Relaxed structures from a DFT study of Sb on C's site in B4C (Cm)

They can include metastable forms and reference structures, such as a clean host or a free molecule. Learned potentials proposed many of the starting structures, and made any amorphous part.

A periodic cell (B96C23Sb, charge +2, atomic moments summing to 0.6 μB), relaxed in r2SCAN:
120
Lattice="-4.8622 0 8.8409 -8.7521 -5.594 -0.0004 8.7521 -5.594 0.0004" pbc="T T T"
B 4.36 -2.81 0.002
B 0.828 -9.761 0.486
B -3.523 -6.96 0.527
B 0.845 -7.044 0.52
B 5.214 -6.957 0.512
B -3.524 -4.247 0.477
B 0.845 -4.169 0.519
B 5.221 -4.241 0.533
B 0.837 -1.457 0.48
B -6.409 -6.517 1.245
B -6.416 -4.706 1.244
B -2.021 -9.301 1.341
B 2.35 -6.495 1.334
B 2.357 -4.699 1.345
B -2.019 -3.71 1.285
B -2.015 -1.906 1.295
B -0.606 -10.287 1.407
B -4.973 -7.489 1.418
B -2.019 -7.497 1.353
B 3.764 -7.473 1.395
B -0.597 -6.516 1.43
B -0.6 -4.701 1.425
B -4.999 -3.699 1.41
B 3.78 -3.71 1.44
B -0.599 -0.927 1.404
B 0.907 -9.764 2.22
B -3.492 -4.225 2.212
B 0.909 -1.457 2.216
B -3.454 -6.961 2.286
B 0.926 -7.033 2.261
B 5.275 -6.962 2.259
B 0.913 -4.189 2.271
B 5.3 -4.228 2.273
B -7.03 -5.613 2.567
B -2.591 -2.79 2.712
B -2.574 -8.397 2.796
B 1.8 -5.606 2.79
B -4.367 -8.421 2.924
B -8.756 -5.617 2.864
B 0.012 -5.629 2.902
B -4.43 -2.744 2.897
C 1.066 -8.409 3.079
C 5.43 -5.608 3.092
C 1.076 -2.801 3.094
C -3.455 -5.56 3.151
B -0.28 -8.423 3.547
B -0.281 -2.909 3.486
B 4.087 -5.592 3.577
Sb -5.479 -5.615 3.879
B -2.904 -4.089 3.898
C -1.614 -8.417 4.078
C 2.746 -5.603 4.076
C -1.634 -2.864 4.057
C -5.06 -8.516 4.436
B 1.905 -8.339 4.419
B -2.459 -5.684 4.45
C -0.678 -5.671 4.409
C -9.455 -5.631 4.363
B 1.925 -2.877 4.428
C -5.103 -2.675 4.421
B -2.436 -0.029 4.399
B -1.56 -9.785 4.929
B -1.574 -1.471 4.933
B -5.872 -7.218 5.045
B -1.557 -7.09 4.958
B 2.782 -6.917 4.959
B 2.809 -4.29 4.961
B -1.504 -4.247 4.967
B -5.873 -3.997 5.032
B -8.798 -6.54 5.743
B -8.794 -4.728 5.74
B -2.992 -10.321 5.842
B -4.421 -9.378 5.8
B -4.396 -7.599 5.826
B -0.061 -6.526 5.783
B -0.034 -4.745 5.792
B -4.405 -3.614 5.817
B -4.436 -1.845 5.791
B -3.001 -0.919 5.843
B -7.379 -7.534 5.86
B 1.35 -7.48 5.865
B -3.028 -6.535 5.887
B -3.031 -4.686 5.886
B -7.379 -3.704 5.851
B 1.366 -3.748 5.868
B -5.861 -7.029 6.732
B -1.506 -7.045 6.708
B 2.861 -6.957 6.707
B 2.87 -4.261 6.711
B -10.235 -4.203 6.674
B -5.863 -4.189 6.725
B -1.508 -4.196 6.713
B -1.489 -1.457 6.679
B -4.998 -8.449 7.242
B -9.364 -5.625 7.19
B -0.636 -5.618 7.231
B -5.007 -2.768 7.238
B -6.797 -8.426 7.35
B -11.164 -5.621 7.29
B -6.807 -2.788 7.325
B -2.413 -5.631 7.357
C -1.383 -8.426 7.505
C -5.733 -5.606 7.49
C 2.971 -5.611 7.535
C -1.372 -2.821 7.517
B -2.723 -8.426 7.994
B -7.082 -5.621 7.96
B 1.639 -5.594 8.014
B -2.716 -2.804 8.003
C -4.056 -8.402 8.508
C -8.419 -5.612 8.486
C 0.302 -5.596 8.513
C -4.059 -2.813 8.499
C -11.922 -5.611 8.744
C -7.527 -8.407 8.826
B -0.519 -8.399 8.823
B -4.888 -5.609 8.831
C -3.158 -5.604 8.821
B 3.859 -5.61 8.816
C -7.536 -2.796 8.793

A periodic cell (B96C23Sb, charge +1), relaxed in r2SCAN:
120
Lattice="-4.8622 0 8.8409 -8.7521 -5.594 -0.0004 8.7521 -5.594 0.0004" pbc="T T T"
B -0.016 -5.593 0.007
B 0.87 -9.748 0.502
B -3.52 -7.01 0.464
B 0.861 -7.03 0.524
B 5.259 -6.925 0.499
B 5.26 -4.259 0.498
B -3.516 -4.175 0.464
B 0.857 -4.155 0.524
B 0.874 -1.436 0.503
B -1.994 -9.337 1.316
B -2.001 -7.549 1.306
B -6.368 -6.502 1.334
B 2.361 -6.48 1.331
B -6.368 -4.683 1.331
B 2.361 -4.708 1.329
B -2.001 -3.638 1.309
B -1.993 -1.851 1.314
B -0.578 -10.288 1.391
B -4.991 -7.569 1.37
B 3.789 -7.413 1.381
B -0.59 -6.508 1.44
B -0.592 -4.677 1.438
B 3.788 -3.769 1.383
B -4.989 -3.613 1.374
B -0.577 -0.897 1.394
B -3.495 -7.247 2.119
B -3.493 -3.94 2.124
B 0.921 -9.762 2.244
B 5.318 -6.917 2.245
B 5.318 -4.267 2.244
B 0.924 -1.422 2.244
B 0.939 -7.018 2.272
B 0.936 -4.168 2.272
B -2.552 -8.471 2.763
B -6.988 -5.591 2.756
B 1.821 -5.592 2.785
B -2.551 -2.713 2.765
B -4.393 -8.488 2.85
B -8.762 -5.592 2.86
B 0.044 -5.593 2.928
B -4.392 -2.696 2.851
C 1.065 -8.397 3.092
C 5.455 -5.592 3.093
C 1.064 -2.791 3.09
Sb -3.465 -5.592 3.174
B -0.279 -8.402 3.564
B 4.113 -5.592 3.562
B -0.28 -2.782 3.562
C -1.616 -8.395 4.076
C -6.315 -5.592 4.126
C 2.776 -5.591 4.073
C -1.616 -2.786 4.077
C -5.091 -8.42 4.354
B 1.94 -8.374 4.403
C -9.451 -5.592 4.377
B 6.325 -5.593 4.408
C -5.09 -2.762 4.355
B 1.938 -2.813 4.401
B -4.964 -5.597 4.525
C -0.572 -5.591 4.471
B -2.156 -5.589 4.663
B -1.553 -9.759 4.935
B 2.831 -6.954 4.931
B 2.833 -4.23 4.929
B -1.551 -1.425 4.935
B -1.475 -7.081 5.007
B -6.024 -6.952 4.966
B -6.017 -4.235 4.966
B -1.479 -4.102 5.008
B -4.413 -9.261 5.724
B -4.424 -7.404 5.727
B -4.422 -3.782 5.734
B -4.412 -1.925 5.723
B -3.001 -10.27 5.834
B -8.809 -6.496 5.767
B 0.018 -6.506 5.81
B -8.808 -4.69 5.764
B 0.018 -4.682 5.807
B -3.002 -0.912 5.836
B -7.399 -7.494 5.883
B 1.407 -7.481 5.862
B -2.911 -6.493 5.939
B -2.911 -4.689 5.937
B -7.397 -3.689 5.885
B 1.406 -3.702 5.862
B -5.82 -9.803 6.674
B -1.492 -9.767 6.684
B -5.9 -6.975 6.724
B -1.43 -7.024 6.737
B -5.898 -4.209 6.725
B -1.43 -4.161 6.736
B -5.82 -1.38 6.676
B -1.492 -1.417 6.684
B -4.975 -8.363 7.197
B -9.372 -5.591 7.204
B -0.554 -5.591 7.235
B -4.974 -2.819 7.199
B -6.768 -8.425 7.323
B -11.168 -5.592 7.311
B -6.768 -2.76 7.324
B -2.354 -5.592 7.387
C -1.355 -8.397 7.508
C -5.756 -5.593 7.53
C 3.064 -5.591 7.473
C -1.354 -2.789 7.507
B -2.694 -8.391 7.992
B -7.1 -5.593 8.009
B 1.729 -5.586 7.972
B -2.694 -2.796 7.992
C -4.036 -8.378 8.488
C -8.438 -5.591 8.51
C 0.398 -5.59 8.489
C -4.035 -2.804 8.489
C -7.504 -8.432 8.783
B -0.493 -8.346 8.802
C -11.878 -5.591 8.8
C -3.139 -5.591 8.83
B 3.903 -5.593 8.811
B -0.493 -2.84 8.802
C -7.504 -2.749 8.782

A periodic cell (B96C23Sb, charge -1), relaxed in r2SCAN:
120
Lattice="-4.8622 0 8.8409 -8.7521 -5.594 -0.0004 8.7521 -5.594 0.0004" pbc="T T T"
B -0.015 -5.588 0.004
B -3.505 -4.198 0.449
B 0.869 -9.737 0.488
B -3.519 -7.033 0.473
B 0.866 -7.026 0.515
B 5.272 -6.934 0.483
B 5.272 -4.279 0.485
B 0.863 -4.154 0.525
B 0.89 -1.431 0.511
B -1.985 -9.355 1.304
B -1.995 -7.563 1.301
B 2.368 -6.483 1.327
B -6.365 -4.679 1.329
B 2.37 -4.715 1.326
B -1.995 -3.65 1.298
B -1.984 -1.861 1.306
B -0.57 -10.294 1.381
B -4.974 -7.59 1.384
B 3.801 -7.419 1.374
B -6.355 -6.503 1.355
B -0.584 -6.508 1.432
B -0.583 -4.676 1.436
B 3.807 -3.789 1.381
B -4.98 -3.617 1.365
B -0.566 -0.9 1.392
B -3.475 -7.27 2.119
B -3.485 -3.96 2.113
B 0.919 -9.754 2.232
B 5.326 -6.931 2.238
B 5.338 -4.292 2.228
B 0.942 -7.015 2.264
B 0.946 -4.162 2.276
B 0.937 -1.418 2.253
B -2.533 -8.493 2.751
B -6.979 -5.563 2.773
B 1.826 -5.592 2.782
B -4.379 -2.709 2.846
B -2.539 -2.731 2.752
B -4.358 -8.535 2.867
B -8.758 -5.593 2.855
B 0.045 -5.592 2.918
C 1.067 -8.389 3.089
C 5.455 -5.61 3.093
C 1.096 -2.786 3.102
Sb -3.55 -5.609 3.182
B -0.272 -8.407 3.571
B 4.114 -5.564 3.576
B -0.243 -2.792 3.579
C -1.61 -8.414 4.076
C 2.774 -5.593 4.068
C -1.597 -2.795 4.063
C -6.388 -5.539 4.183
C -4.971 -8.488 4.364
B 1.943 -8.379 4.411
B -6.73 -8.328 4.414
C -9.455 -5.601 4.378
C -5.069 -2.785 4.361
B -2.427 -0.011 4.411
C -0.583 -5.597 4.454
B -4.995 -5.812 4.572
B -2.176 -5.587 4.63
B -1.553 -9.774 4.943
B 2.837 -6.954 4.925
B 2.865 -4.226 4.935
B -1.563 -1.441 4.933
B -1.501 -7.084 4.997
B -5.966 -4.212 4.962
B -1.477 -4.115 4.996
B -6.324 -6.765 5.065
B -4.499 -7.252 5.566
B -4.403 -3.749 5.739
B -4.41 -1.91 5.729
B -4.42 -9.327 5.761
B -8.836 -6.526 5.769
B 0.013 -6.51 5.796
B -8.794 -4.707 5.767
B 0.03 -4.699 5.795
B -3.004 -0.919 5.838
B -3.006 -10.296 5.855
B -7.472 -7.561 5.918
B 1.411 -7.473 5.859
B -2.931 -6.497 5.917
B -2.913 -4.683 5.916
B -7.377 -3.685 5.881
B 1.416 -3.736 5.866
B -1.433 -7.03 6.716
B -10.232 -4.191 6.684
B -5.87 -4.198 6.709
B -1.423 -4.172 6.719
B 2.924 -4.227 6.66
B -5.819 -1.375 6.671
B -1.505 -1.433 6.685
B -6.013 -6.957 6.762
B -4.96 -8.341 7.128
B -9.365 -5.615 7.207
B -0.563 -5.604 7.222
B -4.959 -2.806 7.187
B -6.765 -8.409 7.348
B -11.159 -5.605 7.315
B -6.76 -2.77 7.313
B -2.364 -5.598 7.365
C -1.357 -8.407 7.498
C 3.085 -5.601 7.48
C -5.748 -5.55 7.541
C -1.349 -2.806 7.506
B -2.714 -8.384 7.943
B 1.728 -5.57 7.899
B -7.087 -5.721 7.98
B -2.688 -2.808 7.988
C -4.043 -8.36 8.467
C -8.428 -5.622 8.508
C 0.407 -5.606 8.464
C -4.025 -2.799 8.493
C -7.495 -8.458 8.786
B -0.492 -8.357 8.794
B -13.59 -5.595 8.807
C -11.867 -5.59 8.806
C -3.132 -5.594 8.823
B -0.488 -2.856 8.806
C -7.495 -2.763 8.77

A periodic cell (B96C23Sb, atomic moments summing to 0.6 μB), relaxed in r2SCAN:
120
Lattice="-4.8622 0 8.8409 -8.7521 -5.594 -0.0004 8.7521 -5.594 0.0004" pbc="T T T"
B -0.018 -5.593 0.004
B 0.874 -9.747 0.505
B -3.514 -7.012 0.462
B 0.861 -7.028 0.521
B 5.263 -6.923 0.494
B 5.264 -4.26 0.494
B -3.512 -4.173 0.461
B 0.858 -4.155 0.521
B 0.878 -1.435 0.505
B -1.99 -9.34 1.315
B -1.997 -7.552 1.301
B -6.363 -6.502 1.342
B 2.363 -6.479 1.329
B -6.363 -4.684 1.337
B 2.363 -4.708 1.326
B -1.998 -3.636 1.302
B -1.989 -1.848 1.313
B -0.572 -10.289 1.393
B -4.984 -7.571 1.371
B 3.794 -7.412 1.38
B -0.588 -6.507 1.437
B -0.589 -4.677 1.435
B 3.793 -3.77 1.383
B -4.984 -3.611 1.374
B -0.572 -0.895 1.396
B -3.485 -7.247 2.114
B -3.485 -3.939 2.117
B 0.928 -9.763 2.249
B 5.32 -6.917 2.243
B 5.32 -4.267 2.243
B 0.93 -1.421 2.248
B 0.939 -7.016 2.269
B 0.938 -4.168 2.27
B -2.547 -8.471 2.76
B -6.971 -5.591 2.776
B 1.823 -5.592 2.782
B -2.547 -2.714 2.761
B -4.387 -8.486 2.854
B -8.754 -5.592 2.863
B 0.044 -5.593 2.924
B -4.387 -2.699 2.854
C 1.067 -8.391 3.091
C 5.454 -5.592 3.094
C 1.066 -2.793 3.091
Sb -3.503 -5.594 3.173
B -0.274 -8.4 3.568
B 4.112 -5.591 3.569
B -0.275 -2.784 3.565
C -1.613 -8.398 4.076
C 2.774 -5.591 4.071
C -1.613 -2.784 4.075
C -6.348 -5.592 4.173
C -5.074 -8.411 4.365
B 1.941 -8.384 4.413
C -9.451 -5.592 4.38
B 6.324 -5.593 4.411
C -5.073 -2.774 4.364
B 1.94 -2.802 4.412
C -0.577 -5.59 4.465
B -4.945 -5.602 4.576
B -2.164 -5.589 4.644
B -1.555 -9.759 4.937
B 2.833 -6.958 4.931
B 2.835 -4.227 4.932
B -1.553 -1.425 4.937
B -1.483 -7.078 5.004
B -6.067 -6.927 4.982
B -6.053 -4.258 4.981
B -1.486 -4.105 5.005
B -4.416 -9.273 5.736
B -4.437 -7.388 5.71
B -4.433 -3.789 5.718
B -4.415 -1.913 5.733
B -3.005 -10.273 5.838
B -8.811 -6.5 5.769
B 0.019 -6.5 5.808
B -8.808 -4.688 5.766
B 0.02 -4.688 5.805
B -3.006 -0.91 5.839
B -7.41 -7.513 5.886
B 1.409 -7.467 5.867
B -2.919 -6.494 5.928
B -2.918 -4.686 5.927
B -7.405 -3.674 5.886
B 1.407 -3.717 5.868
B -5.824 -9.809 6.673
B -1.493 -9.768 6.684
B -5.913 -6.981 6.726
B -1.429 -7.022 6.728
B 2.928 -6.968 6.672
B -5.907 -4.203 6.726
B -1.428 -4.163 6.728
B -1.494 -1.417 6.684
B -4.966 -8.366 7.182
B -9.372 -5.592 7.204
B -0.559 -5.592 7.232
B -4.965 -2.817 7.184
B -6.765 -8.423 7.324
B -11.168 -5.592 7.312
B -6.766 -2.763 7.323
B -2.363 -5.592 7.375
C -1.354 -8.395 7.505
C -5.759 -5.592 7.533
C 3.07 -5.593 7.477
C -1.353 -2.791 7.506
B 1.724 -5.589 7.941
B -2.697 -8.386 7.982
B -7.1 -5.593 8.005
B -2.696 -2.8 7.983
C -4.035 -8.378 8.487
C -8.439 -5.591 8.509
C 0.4 -5.59 8.482
C -4.033 -2.804 8.488
C -7.5 -8.437 8.78
B -0.492 -8.344 8.801
B -13.598 -5.593 8.812
C -11.875 -5.59 8.803
C -3.138 -5.591 8.826
B -0.492 -2.841 8.802
C -7.499 -2.744 8.778

A periodic cell (B96C23Sb, charge +3), relaxed in r2SCAN:
120
Lattice="-4.8622 0 8.8409 -8.7521 -5.594 -0.0004 8.7521 -5.594 0.0004" pbc="T T T"
C 1.737 -5.593 0.03
B 0.019 -5.592 0.055
B -3.48 -6.994 0.427
B -3.477 -4.194 0.425
B 0.872 -9.752 0.506
B 0.863 -7.045 0.537
B 5.255 -6.928 0.488
B 5.256 -4.258 0.487
B 0.86 -4.138 0.538
B 0.875 -1.431 0.505
B -1.987 -9.332 1.317
B -4.976 -7.558 1.327
B -2.004 -7.528 1.31
B -6.359 -6.507 1.301
B -6.36 -4.68 1.299
B 2.36 -4.702 1.348
B -2.003 -3.66 1.311
B -4.975 -3.627 1.33
B -1.986 -1.858 1.314
B -0.558 -10.289 1.407
B 3.79 -7.422 1.373
B -0.604 -6.51 1.429
B 2.359 -6.488 1.352
B -0.604 -4.674 1.425
B 3.789 -3.762 1.375
B -0.557 -0.895 1.409
B -3.496 -7.196 2.115
B -3.493 -3.992 2.116
B 5.316 -6.922 2.232
B 5.316 -4.264 2.231
B 0.957 -9.769 2.251
B 0.921 -7.019 2.276
B 0.922 -4.167 2.277
B 0.96 -1.416 2.25
B -2.567 -8.451 2.748
B -2.565 -2.735 2.749
B -4.381 -8.477 2.826
B -6.879 -5.591 2.759
B 1.795 -5.593 2.799
B -4.379 -2.71 2.827
B -8.703 -5.593 2.88
B -0.011 -5.594 2.9
C 1.052 -8.397 3.085
C 5.448 -5.593 3.08
C 1.055 -2.789 3.082
Sb -3.924 -5.595 3.247
B -0.299 -8.407 3.543
B 4.102 -5.594 3.535
B -0.296 -2.774 3.541
C -5.903 -5.594 4.039
C -1.642 -8.386 4.064
C 2.768 -5.592 4.071
C -1.637 -2.796 4.064
C -5.089 -8.396 4.341
C -5.09 -2.787 4.342
B 1.928 -8.381 4.385
C -9.449 -5.592 4.358
C -0.733 -5.59 4.404
B 6.322 -5.594 4.39
B 1.93 -2.808 4.383
B -2.376 -5.589 4.595
B -1.562 -9.756 4.917
B 2.819 -6.954 4.919
B -5.956 -6.948 4.866
B -5.953 -4.24 4.868
B 2.822 -4.233 4.918
B -1.559 -1.429 4.917
B -1.551 -7.067 4.953
B -1.551 -4.116 4.953
B -4.409 -9.299 5.744
B -4.482 -7.501 5.75
B -8.811 -6.49 5.723
B -8.811 -4.697 5.723
B -4.41 -1.886 5.747
B -2.988 -10.281 5.833
B -7.398 -7.47 5.81
B 1.369 -7.483 5.835
B -0.062 -6.509 5.765
B -0.059 -4.681 5.764
B -7.397 -3.713 5.813
B -4.481 -3.684 5.755
B 1.372 -3.703 5.836
B -2.988 -0.902 5.835
B -2.973 -6.491 5.948
B -2.962 -4.684 5.948
B -4.427 -5.559 6.332
B -1.475 -9.767 6.668
B -5.925 -7.037 6.669
B -1.475 -7.029 6.731
B 2.899 -6.954 6.67
B -1.469 -4.154 6.731
B 2.905 -4.228 6.667
B -5.922 -4.146 6.673
B -1.474 -1.417 6.668
B -4.992 -8.405 7.21
B -9.33 -5.592 7.177
B -0.577 -5.591 7.209
B -4.994 -2.772 7.215
B -6.803 -8.437 7.313
B -11.139 -5.593 7.311
B -6.803 -2.746 7.316
C -5.522 -5.59 7.441
B -2.351 -5.592 7.45
C -1.367 -8.396 7.49
C 3.045 -5.59 7.49
C -1.364 -2.789 7.491
B -6.974 -5.601 7.743
B -2.695 -8.428 8.016
B 1.713 -5.589 7.994
B -2.693 -2.754 8.018
C -8.279 -5.593 8.419
C -4.047 -8.38 8.488
C 0.367 -5.593 8.461
C -4.045 -2.802 8.489
C -7.509 -8.425 8.775
B -0.487 -8.349 8.783
B -13.593 -5.592 8.812
C -11.872 -5.59 8.787
C -7.508 -2.758 8.776
B -0.487 -2.838 8.784

A periodic cell (B96C23Sb, charge +2, atomic moments summing to 0.6 μB), relaxed in r2SCAN:
120
Lattice="-4.8622 0 8.8409 -8.7521 -5.594 -0.0004 8.7521 -5.594 0.0004" pbc="T T T"
B 0.011 -5.595 0.036
C 1.738 -5.596 0.023
B -3.479 -6.988 0.437
B -3.483 -4.198 0.433
B 0.873 -9.754 0.501
B 0.859 -7.046 0.525
B 5.256 -6.932 0.491
B 5.261 -4.257 0.488
B 0.856 -4.144 0.531
B 0.878 -1.432 0.502
B -1.986 -9.329 1.319
B -4.973 -7.558 1.334
B -2.006 -7.525 1.315
B -6.361 -6.51 1.305
B 2.356 -6.49 1.347
B -6.363 -4.683 1.302
B 2.358 -4.705 1.344
B -2.008 -3.668 1.319
B -4.976 -3.631 1.333
B -1.989 -1.865 1.319
B -0.559 -10.291 1.403
B 3.788 -7.425 1.373
B -0.604 -6.51 1.422
B -0.605 -4.679 1.421
B 3.791 -3.762 1.375
B -0.559 -0.9 1.405
B -3.498 -7.188 2.128
B -3.5 -4.006 2.126
B 0.952 -9.771 2.248
B 5.314 -6.927 2.235
B 5.317 -4.264 2.232
B 0.955 -1.422 2.247
B 0.916 -7.022 2.267
B 0.918 -4.171 2.272
B -4.382 -8.482 2.831
B -2.567 -8.45 2.753
B -6.887 -5.597 2.759
B 1.793 -5.599 2.792
B -4.384 -2.715 2.827
B -2.567 -2.742 2.755
B -8.707 -5.597 2.875
B -0.01 -5.597 2.898
C 1.04 -8.398 3.079
C 5.444 -5.595 3.084
C 1.053 -2.795 3.079
Sb -3.948 -5.596 3.274
B -0.307 -8.397 3.549
B 4.099 -5.596 3.546
B -0.293 -2.785 3.552
C -5.928 -5.608 4.041
C -1.646 -8.382 4.073
C 2.761 -5.605 4.064
C -1.636 -2.799 4.068
C -5.083 -8.419 4.346
C -5.104 -2.795 4.336
B 1.913 -8.383 4.387
C -9.448 -5.595 4.357
C -0.727 -5.598 4.404
B 6.324 -5.596 4.392
B 1.934 -2.813 4.384
B -2.367 -5.58 4.603
B -1.561 -9.757 4.92
B -5.95 -6.968 4.876
B 2.813 -6.96 4.917
B -5.957 -4.247 4.862
B 2.813 -4.25 4.919
B -1.555 -1.432 4.919
B -1.567 -7.058 4.967
B -1.552 -4.122 4.964
B -4.421 -9.321 5.736
B -4.456 -7.535 5.733
B -8.803 -6.5 5.724
B -8.804 -4.702 5.722
B -2.99 -10.287 5.833
B -7.393 -7.491 5.811
B 1.368 -7.479 5.832
B -0.06 -6.505 5.765
B -0.048 -4.688 5.769
B -7.389 -3.717 5.805
B 1.374 -3.716 5.831
B -4.468 -3.638 5.757
B -4.41 -1.876 5.753
B -2.985 -0.902 5.836
B -3.013 -6.5 5.935
B -2.924 -4.671 5.978
B -4.436 -5.317 6.318
B -5.908 -7.04 6.647
B -1.47 -9.768 6.668
B -1.483 -7.014 6.732
B 2.887 -6.946 6.669
B -1.444 -4.157 6.74
B 2.895 -4.231 6.664
B -5.918 -4.136 6.675
B -1.468 -1.418 6.671
B -4.984 -8.411 7.19
B -9.321 -5.594 7.177
B -0.567 -5.598 7.215
B -4.997 -2.749 7.216
B -6.794 -8.423 7.303
B -11.135 -5.594 7.31
B -6.796 -2.752 7.32
C -5.532 -5.594 7.417
B -2.345 -5.595 7.441
C -1.363 -8.394 7.488
C 3.047 -5.589 7.488
C -1.354 -2.786 7.499
B -6.957 -5.578 7.77
B -2.698 -8.418 7.992
B 1.716 -5.585 7.981
B -2.688 -2.76 8.008
C -8.275 -5.591 8.422
C -4.044 -8.386 8.481
C 0.379 -5.596 8.469
C -4.04 -2.802 8.484
C -7.504 -8.42 8.775
B -0.49 -8.353 8.785
C -11.87 -5.592 8.787
C -7.51 -2.763 8.78
B -0.48 -2.833 8.791
B -4.843 -0.001 8.81

A periodic cell (B96C23Sb, atomic moments summing to 0.6 μB), relaxed in r2SCAN:
120
Lattice="-4.8622 0 8.8409 -8.7521 -5.594 -0.0004 8.7521 -5.594 0.0004" pbc="T T T"
B -4.342 -8.413 0.012
B -0.005 -5.593 0.007
B -4.334 -2.784 0.013
B 0.947 -9.72 0.4
B 0.941 -1.445 0.41
B -3.472 -6.966 0.542
B 0.873 -7.024 0.521
B 5.28 -6.947 0.541
B 0.867 -4.158 0.533
B 5.272 -4.249 0.537
B -3.467 -4.219 0.551
B -6.285 -6.496 1.23
B -6.282 -4.668 1.233
B -0.503 -10.231 1.255
B -1.965 -9.294 1.335
B -0.493 -0.921 1.267
B -4.904 -7.495 1.404
B -1.976 -7.497 1.359
B 3.826 -7.476 1.436
B -0.567 -6.5 1.439
B 2.385 -6.496 1.352
B -0.566 -4.687 1.443
B 2.38 -4.691 1.354
B -4.9 -3.685 1.412
B -1.97 -3.694 1.372
B 3.823 -3.712 1.441
B -1.952 -1.893 1.352
B 1.065 -9.706 2.111
B 1.074 -1.45 2.112
B -3.422 -6.978 2.283
B 0.937 -7.013 2.276
B 5.339 -6.969 2.289
B -3.417 -4.214 2.289
B 0.934 -4.152 2.286
B 5.339 -4.227 2.286
B -8.486 -5.546 2.419
B -6.809 -5.583 2.634
B -2.543 -8.398 2.803
B 1.806 -5.588 2.796
B -2.54 -2.801 2.824
B -4.352 -8.394 2.901
B 0.015 -5.585 2.913
B -4.35 -2.796 2.903
C 1.054 -8.423 3.068
C -3.312 -5.6 3.107
C 5.388 -5.599 3.108
C 1.021 -2.754 3.056
B -0.288 -8.392 3.575
B -4.652 -5.599 3.593
B 4.046 -5.599 3.565
B -0.34 -2.524 3.605
C -6.013 -5.595 4.048
C -1.619 -8.372 4.115
C 2.728 -5.598 4.102
Sb -9.226 -5.76 4.191
C -1.668 -2.87 4.164
C -5.105 -8.387 4.383
B 1.913 -8.407 4.416
B -2.451 -5.612 4.439
C -0.711 -5.598 4.408
C -5.097 -2.802 4.391
B 1.886 -2.786 4.401
B 6.134 -5.623 4.515
B -5.977 -6.958 4.936
B 2.783 -6.968 4.943
B -5.968 -4.241 4.938
B 2.786 -4.221 4.931
B -1.567 -7.019 4.958
B -1.581 -4.205 4.959
B -1.665 -9.663 5.057
B -1.836 -1.626 5.109
B -4.453 -7.489 5.75
B -4.465 -9.278 5.767
B -0.064 -6.501 5.777
B -0.065 -4.708 5.774
B -4.45 -3.718 5.761
B -4.482 -1.916 5.788
B -3.059 -10.253 5.901
B -7.382 -7.531 5.931
B 1.349 -7.49 5.856
B -3.018 -6.517 5.871
B -3.019 -4.71 5.873
B -7.388 -3.684 5.91
B 1.354 -3.716 5.853
B -8.819 -4.591 5.971
B -3.107 -0.912 5.957
B -8.803 -6.637 6.074
B -5.871 -6.97 6.694
B -1.49 -7.022 6.708
B 2.856 -6.983 6.683
B -5.878 -4.232 6.695
B -1.494 -4.195 6.709
B 2.874 -4.22 6.671
B -1.535 -9.749 6.764
B -1.563 -1.457 6.785
B -4.998 -8.383 7.194
B -0.614 -5.605 7.227
B -5.009 -2.816 7.203
B -6.764 -8.416 7.341
B -11.173 -5.586 7.343
B -9.377 -5.592 7.302
B -2.416 -5.608 7.342
B -6.778 -2.794 7.343
C -5.746 -5.602 7.528
C 3.023 -5.598 7.457
C -1.329 -8.37 7.563
C -1.353 -2.849 7.574
B -2.679 -8.335 7.979
B -7.081 -5.596 8.026
B 1.691 -5.595 7.97
B -2.697 -2.858 8.003
C -4.025 -8.343 8.441
C 0.361 -5.598 8.504
C -4.043 -2.831 8.457
C -8.408 -5.588 8.565
B 3.94 -5.587 8.722
C -7.485 -8.4 8.825
C -11.842 -5.571 8.751
C -3.132 -5.596 8.827
C -7.481 -2.794 8.835
